Relaxed structures: Fm-3m Na2S(110) on F-43m GaP(110)

2 cells of Na2S(110) on 3 of GaP(110), with [001] along [1-1-2]; the film is strained by +2.8% and +2.8% in the plane and −1.6% along its normal. The learned potential PET-MAD placed the film on the substrate, for up to three pairs of terminations. DFT then relaxed up to 6 Å on each side of the interface, with the rest of the substrate held and the rest of the film rigid, and the same atoms of each slab alone.

The interface (30 Ga, 32 Na, 30 P and 16 S atoms), relaxed in r2SCAN+rVV10:
108
Lattice="3.8427 5.4344 0 -7.6854 5.4344 0 0 0 50.4" pbc="T T F"
P -0.006 1.202 7.587
P -3.849 6.637 7.587
P -0.006 6.637 7.587
Ga -1.927 2.338 8.187
Ga -5.77 7.773 8.187
Ga -1.927 7.773 8.187
Ga 0 0.001 9.637
Ga -3.843 5.435 9.637
Ga -0.001 5.435 9.637
P -5.766 4.078 9.722
P -1.923 4.078 9.722
P 1.919 4.078 9.722
P -0.001 1.336 11.614
P -3.843 6.77 11.614
P -0.001 6.77 11.614
Ga -1.92 2.704 11.651
Ga -5.763 8.138 11.651
Ga -1.92 8.138 11.651
Ga 0 0 13.55
P -5.764 4.076 13.55
P -1.921 4.076 13.55
P 1.921 4.076 13.55
Ga -3.843 5.434 13.55
Ga 0 5.434 13.55
P 0 1.359 15.471
Ga -1.921 2.717 15.471
Ga 1.921 2.717 15.471
P -3.843 6.793 15.471
P 0 6.793 15.471
Ga -1.921 8.152 15.471
Ga 0 0 17.393
P -5.764 4.076 17.393
P -1.921 4.076 17.393
P 1.921 4.076 17.393
Ga -3.843 5.434 17.393
Ga 0 5.434 17.393
P 0 1.359 19.314
Ga -1.921 2.717 19.314
Ga 1.921 2.717 19.314
P -3.843 6.793 19.314
P 0 6.793 19.314
Ga -1.921 8.152 19.314
P 1.919 4.05 21.24
Ga -3.846 5.4 21.185
Ga 0.037 5.434 21.23
P -1.951 9.527 21.187
Ga -0.037 0.028 21.294
P -1.891 4.08 21.263
Ga -1.884 8.068 23.002
P -3.896 6.834 23.076
P 0.077 6.831 23.117
Ga 1.82 2.737 23.199
P -0.035 1.307 23.322
Ga -1.878 2.802 23.269
Ga -3.878 5.036 24.49
P -1.903 9.241 24.976
Ga 0.058 5.575 25.092
Ga -3.828 10.517 25.121
P 1.814 3.949 25.177
P -1.89 4.194 25.277
Na -2.495 6.939 26.729
Na -0.145 2.491 26.842
S 0.189 6.939 27.066
Na -4.6 4.249 27.449
S -7.249 5.376 27.432
Na 1.717 4.957 27.736
Na -2.309 3.117 29.255
S -3.399 5.991 29.334
Na -4.138 8.764 29.326
S 0.482 3.379 29.517
Na -0.659 5.908 29.467
Na -6.142 6.312 29.598
Na -0.467 1.935 31.657
Na -4.31 4.652 31.657
Na 1.473 4.68 31.656
Na -2.37 7.397 31.656
S 0.503 7.384 31.657
S -3.34 10.101 31.657
Na -2.37 3.321 33.91
S 0.503 3.308 33.911
Na -6.213 6.039 33.91
S -3.34 6.026 33.911
Na -0.467 6.011 33.911
Na -4.31 8.728 33.911
Na -0.467 1.935 36.165
Na -4.31 4.652 36.165
Na 1.473 4.68 36.164
Na -2.37 7.397 36.164
S 0.503 7.384 36.165
S -3.34 10.101 36.165
Na -2.37 3.321 38.419
S 0.503 3.308 38.419
Na -6.213 6.039 38.419
S -3.34 6.026 38.419
Na -0.467 6.011 38.419
Na -4.31 8.728 38.419
Na -0.463 1.938 40.651
Na -4.306 4.655 40.651
Na 1.469 4.676 40.653
Na -2.374 7.393 40.653
S 0.503 7.385 40.742
S -3.34 10.102 40.742
S 0.504 3.305 42.83
S -3.338 6.023 42.83
Na -2.277 3.452 42.857
Na -0.561 5.873 42.853
Na -6.12 6.169 42.857
Na -4.404 8.591 42.853

The strained slab of Fm-3m Na2S(110) alone (32 Na and 16 S atoms), relaxed in r2SCAN+rVV10:
48
Lattice="3.8427 5.4344 0 -7.6854 5.4344 0 0 0 28.8" pbc="T T F"
Na -0.561 1.802 6.586
Na -4.404 4.519 6.584
Na 1.566 4.813 6.584
S 0.505 7.385 6.609
Na -2.278 7.532 6.584
S -3.34 10.102 6.609
S 0.504 3.314 8.698
S -3.34 6.029 8.698
Na -2.368 3.324 8.783
Na -6.213 6.042 8.784
Na -0.468 6.013 8.784
Na -4.309 8.731 8.784
Na -0.468 1.939 11.017
Na -4.31 4.656 11.017
Na 1.472 4.684 11.016
Na -2.371 7.401 11.016
S 0.502 7.388 11.016
S -3.341 10.105 11.016
Na -2.371 3.325 13.27
S 0.502 3.312 13.27
Na -6.213 6.042 13.27
S -3.341 6.029 13.27
Na -0.468 6.015 13.271
Na -4.31 8.732 13.271
Na -0.468 1.939 15.525
Na -4.31 4.656 15.525
Na 1.472 4.684 15.524
Na -2.371 7.401 15.524
S 0.502 7.388 15.524
S -3.341 10.105 15.524
Na -2.371 3.325 17.778
S 0.502 3.312 17.779
Na -6.213 6.042 17.778
S -3.341 6.029 17.779
Na -0.468 6.015 17.779
Na -4.31 8.732 17.779
Na -0.464 1.942 20.011
Na -4.307 4.659 20.011
Na 1.468 4.68 20.012
Na -2.374 7.397 20.012
S 0.502 7.389 20.102
S -3.34 10.106 20.102
S 0.504 3.309 22.189
Na -2.278 3.456 22.216
Na -0.562 5.877 22.212
S -3.339 6.026 22.189
Na -6.12 6.173 22.216
Na -4.405 8.594 22.212
